Relaxed surfaces of Zn2MgS3 (Cmc21)

Miller indices refer to the conventional cell with roughly a = 11.6 Å, b = 6.7 Å, c = 6.3 Å. A slab's termination, or an adsorbate's site, needn't be the most stable one. Unless it was free, the lattice is the bulk crystal's, which may come from another functional.

A (100) slab (4 Mg, 12 S and 8 Zn atoms), relaxed in r2SCAN+rVV10:
24
Lattice="6.2961 0 0 0 6.6979 0 0 0 24.1306" pbc="T T F"
S 0.817 1.165 7.055
S 3.965 5.533 7.055
Zn 2.929 0.729 7.636
Zn 6.077 5.969 7.636
Mg 0.074 2.234 9.086
Mg 3.222 4.464 9.086
S 3.917 2.127 9.178
S 0.769 4.571 9.178
S 0.855 1.098 11.134
S 4.003 5.6 11.134
Zn 3.195 1.093 11.159
Zn 0.047 5.605 11.159
Zn 0.047 2.256 12.972
S 4.003 2.251 12.997
S 0.855 4.447 12.997
Zn 3.195 4.442 12.972
Mg 3.222 1.115 15.045
S 0.769 1.222 14.953
S 3.917 5.476 14.953
Mg 0.074 5.583 15.045
Zn 6.077 2.62 16.494
Zn 2.929 4.078 16.494
S 3.965 2.184 17.075
S 0.817 4.514 17.075

A (110) slab (4 Mg, 12 S and 8 Zn atoms), relaxed in r2SCAN+rVV10 with the first 8 atoms held:
24
Lattice="6.2961 0 0 0 6.6991 0 0 0 24.125" pbc="T T F"
Zn 6.292 1.141 11.097
S 3.959 1.198 11.098
Mg 3.155 5.596 11.12
S 0.715 5.621 11.164
Zn 3.144 2.246 13.011
S 0.811 2.273 12.961
S 3.959 4.426 13.102
Zn 6.292 4.453 13.052
S 0.77 5.552 7.063
S 3.925 1.176 7.186
Zn 2.89 5.94 7.645
Zn 6.067 0.753 7.676
Zn 3.174 2.199 9.109
S 3.867 4.445 9.093
Mg 0.028 4.456 9.088
S 0.819 2.151 9.162
S 3.865 1.094 14.906
Mg 0.025 1.103 15.001
S 0.832 5.494 14.965
Zn 3.191 5.547 15.026
Zn 6.051 4.137 16.47
Mg 2.936 2.56 16.593
S 3.947 4.665 17.01
S 0.653 2.181 17.071

A (310) slab (8 Mg, 24 S and 16 Zn atoms), relaxed in r2SCAN+rVV10:
48
Lattice="6.2961 0 0 0 11.6018 0 0 0 25.5659" pbc="T T F"
S 3.904 0.078 7.011
S 3.781 7.673 7.013
S 3.913 3.866 7.119
Mg 6.037 7.688 7.591
Zn 5.978 0.061 7.725
Zn 6.016 3.832 7.764
Zn 3.246 1.94 8.183
Zn 3.247 5.785 8.203
Mg 3.211 9.693 8.198
S 0.852 1.929 8.29
S 0.859 5.71 8.373
S 0.744 9.741 8.364
S 3.922 1.875 10.475
S 4.006 5.866 10.464
Mg 0.066 1.911 10.629
Zn 0.039 5.818 10.585
Zn 0.033 9.664 10.619
S 3.998 9.671 10.567
Mg 3.223 3.891 11.648
S 0.868 7.734 11.602
Zn 3.21 7.735 11.586
Zn 3.218 11.587 11.633
S 0.878 11.517 11.74
S 0.78 3.942 11.75
S 4.026 0.084 13.826
S 3.928 7.658 13.816
Zn 0.07 0.014 13.932
Mg 0.075 7.709 13.918
Zn 0.062 3.865 13.98
S 4.016 3.867 13.964
Zn 3.181 1.936 14.947
Mg 3.214 9.689 14.937
S 0.85 1.929 14.999
Zn 3.187 5.782 14.981
S 0.858 5.734 15.102
S 0.774 9.725 15.091
S 3.892 1.859 17.202
S 4.007 5.891 17.192
S 4 9.671 17.275
Mg 0.063 1.907 17.368
Zn 0.099 5.816 17.363
Zn 0.098 9.66 17.383
Zn 2.867 7.768 17.802
Zn 2.83 11.539 17.84
Mg 2.889 3.913 17.975
S 0.765 7.734 18.447
S 0.633 3.927 18.553
S 0.756 11.522 18.555

A (010) slab (8 Mg, 24 S and 16 Zn atoms), relaxed in r2SCAN+rVV10:
48
Lattice="6.2961 0 0 0 11.6039 0 0 0 25.5653" pbc="T T F"
S 0.766 2.003 7.014
S 0.766 9.6 7.014
S 0.628 5.802 7.105
Mg 2.907 5.802 7.626
Zn 2.837 1.942 7.735
Zn 2.837 9.662 7.735
Mg 0.078 0 8.172
Zn 0.094 3.854 8.203
Zn 0.094 7.75 8.203
S 3.903 0 8.293
S 4.001 3.791 8.372
S 4.001 7.813 8.372
S 0.856 3.804 10.464
S 0.856 7.8 10.464
S 0.765 0 10.571
Zn 3.185 3.848 10.586
Zn 3.185 7.756 10.586
Mg 3.208 0 10.659
Zn 0.068 1.958 11.63
Mg 0.067 5.802 11.605
S 3.918 5.802 11.616
Zn 0.068 9.646 11.63
S 4.025 2.013 11.74
S 4.025 9.591 11.74
S 0.877 2.013 13.825
S 0.877 9.591 13.825
Zn 3.216 1.958 13.935
S 0.77 5.802 13.95
Zn 3.216 9.646 13.935
Mg 3.215 5.802 13.96
Mg 0.06 0 14.906
S 3.913 0 14.994
Zn 0.037 3.848 14.979
Zn 0.037 7.756 14.979
S 4.004 3.804 15.101
S 4.004 7.8 15.101
S 0.853 3.791 17.193
S 0.853 7.813 17.193
S 0.755 0 17.272
Mg 3.226 0 17.393
Zn 3.242 3.854 17.363
Zn 3.242 7.75 17.363
Zn 5.985 1.942 17.83
Zn 5.985 9.662 17.83
Mg 6.055 5.802 17.94
S 3.776 5.802 18.461
S 3.914 2.003 18.552
S 3.914 9.6 18.552
